Relaxed structures from a DFT study of O3 adsorbed on amorphous SiO2 with 4.1 OH per nm²

They can include metastable forms and reference structures, such as a clean host or a free molecule. Learned potentials proposed many of the starting structures, and made any amorphous part.

A slab (H12O63Si29), relaxed in r2SCAN+rVV10 with the first 34 atoms held:
104
Lattice="12.0481 0 0 -0.1842 12.0409 0 0 0 28" pbc="T T F"
H 6.495 8.504 5
H 1.397 2.37 5.221
H 5.891 4.253 5.189
H 11.44 11.547 5.236
O 0.269 11.591 5.618
O 0.771 2.226 5.933
O 8.161 3.645 6.092
H 10.633 4.226 6.212
Si 6.606 3.958 6.436
Si 6.571 8.685 6.449
Si 0.771 0.764 6.654
O 7.192 10.182 6.744
H 2.94 4.14 6.884
Si 9.444 3.98 7.027
O 5.941 2.668 7.147
O 7.549 7.546 7.092
O 5.076 8.57 7.086
O 2.237 0.405 7.21
O 6.488 5.182 7.481
O 9.145 0.083 7.704
O 11.695 0.874 7.784
O 9.067 5.368 7.81
O 3.884 10.753 7.875
O 9.703 2.679 7.951
Si 7.654 6.183 7.968
Si 7.948 10.878 8
Si 3.326 0.06 8.346
Si 10.2 1.178 8.301
Si 4.285 9.267 8.312
O 8.806 9.659 8.647
O 2.967 8.441 8.835
O 6.863 11.426 9.101
O 5.329 9.28 9.562
O 2.308 11.819 9.685
Si 3.011 4.289 8.33
O 3.001 5.886 8.462
O 4.472 1.164 8.66
Si 5.366 2.515 8.669
O 4.383 3.746 8.988
O 1.805 3.576 9.149
O 7.321 6.419 9.536
Si 2.848 7.02 9.57
O 6.532 2.624 9.806
O 10.356 1.098 9.903
Si 9.194 9.471 10.215
O 1.401 6.8 10.273
O 10.68 9.995 10.501
O 11.737 3.275 10.571
O 4.133 7.026 10.573
Si 1.307 3.306 10.671
O 8.998 7.959 10.715
Si 7.105 11.491 10.705
O 9.046 3.179 10.784
Si 10.456 2.361 10.921
Si 4.959 8.398 10.909
O 7.967 0.861 11.031
Si 7.61 2.434 11.009
Si 7.654 7.08 10.967
Si 2.01 0.277 11.142
O 8.176 10.36 11.105
O 1.958 1.91 11.219
O 0.333 11.781 11.376
O 6.404 7.995 11.49
O 1.715 4.582 11.621
Si 1.182 6.122 11.735
O 5.861 11.327 11.725
O 3.963 9.254 11.846
Si 11.426 10.569 11.813
O 7.94 6.047 12.169
O 11.719 6.124 12.341
O 2.759 11.617 12.273
O 10.722 1.819 12.413
O 0.226 9.309 12.365
O 7.123 2.754 12.518
O 1.965 7.169 12.712
O 10.364 11.215 12.882
Si 3.364 10.268 12.958
Si 1.167 8.443 13.37
Si 5.944 11.278 13.378
Si 10.281 0.687 13.47
H 7.996 10.389 13.452
Si 8.244 6.451 13.729
O 8.725 0.922 13.803
Si 11.196 6.581 13.833
O 9.708 7.18 13.751
Si 7.369 1.849 13.872
O 2.277 9.49 13.885
O 7.128 10.264 13.854
O 4.567 10.67 13.938
O 6.208 0.73 13.951
O 0.929 3.176 14.043
H 7.023 8.321 14.138
O 7.115 7.386 14.373
O 0.147 7.739 14.419
O 8.364 5.097 14.624
H 11.756 4.565 14.721
O 11.214 0.927 14.779
O 11.117 5.287 14.817
H 9.279 4.927 14.912
O 1.495 2.5 14.952
H 7.556 3.695 15.066
O 7.309 2.755 15.181
H 10.971 0.488 15.596
O 1.185 2.745 16.134

A slab (H12O63Si29), relaxed in r2SCAN+rVV10 with the first 34 atoms held:
104
Lattice="12.0481 0 0 -0.1842 12.0409 0 0 0 28" pbc="T T F"
H 6.495 8.504 5
H 1.397 2.37 5.221
H 5.891 4.253 5.189
H 11.44 11.547 5.236
O 0.269 11.591 5.618
O 0.771 2.226 5.933
O 8.161 3.645 6.092
H 10.633 4.226 6.212
Si 6.606 3.958 6.436
Si 6.571 8.685 6.449
Si 0.771 0.764 6.654
O 7.192 10.182 6.744
H 2.94 4.14 6.884
Si 9.444 3.98 7.027
O 5.941 2.668 7.147
O 7.549 7.546 7.092
O 5.076 8.57 7.086
O 2.237 0.405 7.21
O 6.488 5.182 7.481
O 9.145 0.083 7.704
O 11.695 0.874 7.784
O 9.067 5.368 7.81
O 3.884 10.753 7.875
O 9.703 2.679 7.951
Si 7.654 6.183 7.968
Si 7.948 10.878 8
Si 3.326 0.06 8.346
Si 10.2 1.178 8.301
Si 4.285 9.267 8.312
O 8.806 9.659 8.647
O 2.967 8.441 8.835
O 6.863 11.426 9.101
O 5.329 9.28 9.562
O 2.308 11.819 9.685
Si 3.019 4.293 8.328
O 3.004 5.89 8.455
O 4.468 1.169 8.661
Si 5.368 2.517 8.672
O 4.395 3.759 8.981
O 1.818 3.585 9.159
O 7.318 6.415 9.537
Si 2.847 7.019 9.566
O 6.535 2.628 9.81
O 10.356 1.095 9.902
Si 9.194 9.469 10.215
O 1.404 6.785 10.274
O 11.732 3.283 10.549
O 10.681 9.986 10.503
O 4.133 7.023 10.569
Si 1.301 3.305 10.67
O 8.998 7.955 10.713
Si 7.105 11.488 10.704
O 9.049 3.18 10.767
Si 10.458 2.364 10.911
Si 4.958 8.398 10.91
O 7.966 0.858 11.036
Si 7.619 2.432 11.007
Si 7.652 7.079 10.966
Si 2.008 0.274 11.143
O 8.178 10.359 11.103
O 1.93 1.905 11.222
O 0.335 11.768 11.371
O 6.405 7.995 11.488
O 1.698 4.572 11.643
Si 1.177 6.119 11.74
O 5.86 11.319 11.721
O 3.961 9.249 11.847
Si 11.426 10.562 11.815
O 4.849 4.467 12.075
O 4.327 3.324 12.159
O 7.933 6.046 12.171
O 11.714 6.132 12.345
O 2.763 11.615 12.268
O 10.727 1.828 12.402
O 0.225 9.3 12.368
O 7.162 2.764 12.525
O 1.966 7.165 12.713
O 10.371 11.214 12.886
Si 3.37 10.27 12.957
O 4.784 5.219 13.079
Si 1.174 8.444 13.37
Si 5.951 11.279 13.373
Si 10.312 0.696 13.471
H 8.015 10.419 13.488
Si 8.229 6.461 13.731
O 8.755 0.926 13.814
Si 11.194 6.594 13.834
O 9.703 7.174 13.753
O 6.231 0.732 13.937
Si 7.397 1.847 13.877
O 2.282 9.491 13.884
O 7.135 10.266 13.852
O 4.574 10.673 13.935
H 7.027 8.347 14.127
O 7.114 7.412 14.368
O 0.153 7.741 14.424
O 8.332 5.111 14.633
O 11.271 0.954 14.748
O 11.104 5.305 14.831
H 11.846 4.706 14.937
H 9.236 4.923 14.932
H 7.533 3.697 15.073
O 7.321 2.749 15.187
H 11.19 0.389 15.518

A slab (H12O63Si29), relaxed in r2SCAN+rVV10 with the first 34 atoms held:
104
Lattice="12.0481 0 0 -0.1842 12.0409 0 0 0 28" pbc="T T F"
H 6.495 8.504 5
H 1.397 2.37 5.221
H 5.891 4.253 5.189
H 11.44 11.547 5.236
O 0.269 11.591 5.618
O 0.771 2.226 5.933
O 8.161 3.645 6.092
H 10.633 4.226 6.212
Si 6.606 3.958 6.436
Si 6.571 8.685 6.449
Si 0.771 0.764 6.654
O 7.192 10.182 6.744
H 2.94 4.14 6.884
Si 9.444 3.98 7.027
O 5.941 2.668 7.147
O 7.549 7.546 7.092
O 5.076 8.57 7.086
O 2.237 0.405 7.21
O 6.488 5.182 7.481
O 9.145 0.083 7.704
O 11.695 0.874 7.784
O 9.067 5.368 7.81
O 3.884 10.753 7.875
O 9.703 2.679 7.951
Si 7.654 6.183 7.968
Si 7.948 10.878 8
Si 3.326 0.06 8.346
Si 10.2 1.178 8.301
Si 4.285 9.267 8.312
O 8.806 9.659 8.647
O 2.967 8.441 8.835
O 6.863 11.426 9.101
O 5.329 9.28 9.562
O 2.308 11.819 9.685
Si 3.017 4.301 8.328
O 3.04 5.897 8.447
O 4.474 1.161 8.659
Si 5.366 2.513 8.668
O 4.378 3.738 8.991
O 1.796 3.627 9.159
O 7.32 6.423 9.535
Si 2.862 7.017 9.567
O 6.532 2.627 9.804
O 10.348 1.091 9.903
Si 9.199 9.474 10.214
O 1.417 6.765 10.264
O 10.687 9.999 10.489
O 11.727 3.264 10.562
O 4.139 7.03 10.579
Si 1.293 3.314 10.668
O 9.002 7.961 10.714
Si 7.107 11.489 10.705
O 9.045 3.175 10.788
Si 10.45 2.349 10.927
Si 4.962 8.405 10.913
O 7.959 0.863 11.037
Si 7.606 2.436 11.009
Si 7.655 7.086 10.964
Si 2.014 0.286 11.14
O 8.184 10.365 11.103
O 1.967 1.923 11.199
O 0.335 11.797 11.366
O 6.409 8.003 11.491
O 1.678 4.567 11.666
Si 1.173 6.126 11.738
O 5.865 11.318 11.727
O 3.964 9.262 11.845
Si 11.435 10.578 11.798
O 7.935 6.047 12.164
O 11.703 6.168 12.318
O 0.248 9.32 12.337
O 2.765 11.63 12.27
O 10.72 1.806 12.416
O 7.112 2.765 12.515
O 1.964 7.174 12.707
O 10.375 11.214 12.869
Si 3.368 10.28 12.956
Si 1.173 8.459 13.358
Si 5.949 11.279 13.38
Si 10.282 0.67 13.481
H 8.013 10.408 13.511
Si 8.235 6.452 13.723
O 9.693 7.191 13.744
O 8.728 0.947 13.805
Si 11.187 6.618 13.816
O 6.21 0.736 13.944
Si 7.365 1.859 13.867
O 2.283 9.499 13.88
O 7.128 10.267 13.868
O 4.57 10.676 13.938
O 1.219 2.611 13.992
H 7.013 8.316 14.148
O 2.19 3.295 14.387
O 7.099 7.376 14.369
O 0.141 7.769 14.404
O 8.368 5.097 14.616
O 11.177 0.764 14.826
O 1.953 4.48 14.769
O 11.133 5.315 14.795
H 11.951 4.806 14.875
H 9.281 4.921 14.897
H 7.546 3.706 15.06
O 7.307 2.764 15.178
H 10.821 1.257 15.567

A slab (H12O63Si29), relaxed in r2SCAN+rVV10 with the first 34 atoms held:
104
Lattice="12.0481 0 0 -0.1842 12.0409 0 0 0 28" pbc="T T F"
H 6.495 8.504 5
H 1.397 2.37 5.221
H 5.891 4.253 5.189
H 11.44 11.547 5.236
O 0.269 11.591 5.618
O 0.771 2.226 5.933
O 8.161 3.645 6.092
H 10.633 4.226 6.212
Si 6.606 3.958 6.436
Si 6.571 8.685 6.449
Si 0.771 0.764 6.654
O 7.192 10.182 6.744
H 2.94 4.14 6.884
Si 9.444 3.98 7.027
O 5.941 2.668 7.147
O 7.549 7.546 7.092
O 5.076 8.57 7.086
O 2.237 0.405 7.21
O 6.488 5.182 7.481
O 9.145 0.083 7.704
O 11.695 0.874 7.784
O 9.067 5.368 7.81
O 3.884 10.753 7.875
O 9.703 2.679 7.951
Si 7.654 6.183 7.968
Si 7.948 10.878 8
Si 3.326 0.06 8.346
Si 10.2 1.178 8.301
Si 4.285 9.267 8.312
O 8.806 9.659 8.647
O 2.967 8.441 8.835
O 6.863 11.426 9.101
O 5.329 9.28 9.562
O 2.308 11.819 9.685
Si 3.016 4.297 8.329
O 3.009 5.893 8.46
O 4.471 1.165 8.662
Si 5.367 2.515 8.668
O 4.389 3.751 8.973
O 1.812 3.596 9.162
O 7.324 6.417 9.536
Si 2.848 7.02 9.572
O 6.527 2.624 9.812
O 10.351 1.095 9.902
Si 9.196 9.473 10.215
O 1.403 6.785 10.278
O 11.731 3.275 10.55
O 10.683 9.994 10.5
O 4.127 7.032 10.581
Si 1.299 3.309 10.673
O 8.999 7.961 10.713
Si 7.108 11.494 10.704
O 9.043 3.183 10.778
Si 10.452 2.364 10.913
Si 4.963 8.401 10.911
O 7.967 0.865 11.033
Si 7.609 2.438 11.011
Si 7.657 7.077 10.968
Si 2.013 0.281 11.142
O 8.181 10.365 11.104
O 1.95 1.915 11.224
O 0.336 11.781 11.371
O 6.406 7.991 11.49
O 1.678 4.571 11.658
Si 1.169 6.122 11.743
O 5.866 11.328 11.727
O 4.929 4.489 11.763
O 3.97 9.258 11.85
Si 11.433 10.569 11.809
O 7.959 6.053 12.172
O 11.706 6.151 12.348
O 2.766 11.621 12.27
O 10.725 1.827 12.404
O 0.24 9.308 12.354
O 7.138 2.751 12.529
O 1.965 7.162 12.721
O 10.379 11.213 12.886
O 4.613 4.469 12.982
Si 3.373 10.276 12.958
Si 1.177 8.45 13.367
Si 5.955 11.28 13.379
Si 10.314 0.693 13.47
H 8.014 10.413 13.474
Si 8.226 6.462 13.735
O 8.754 0.918 13.81
O 5.424 4.948 13.816
Si 11.189 6.612 13.84
O 9.697 7.187 13.773
Si 7.4 1.842 13.881
O 2.287 9.495 13.884
O 7.14 10.265 13.853
O 4.576 10.677 13.939
O 6.232 0.729 13.956
H 7.044 8.359 14.136
O 7.108 7.419 14.364
O 0.15 7.762 14.422
O 8.338 5.118 14.647
O 11.27 0.954 14.75
O 11.113 5.324 14.84
H 11.852 4.72 14.932
H 9.243 4.944 14.952
H 7.546 3.701 15.065
O 7.342 2.752 15.187
H 11.185 0.394 15.522
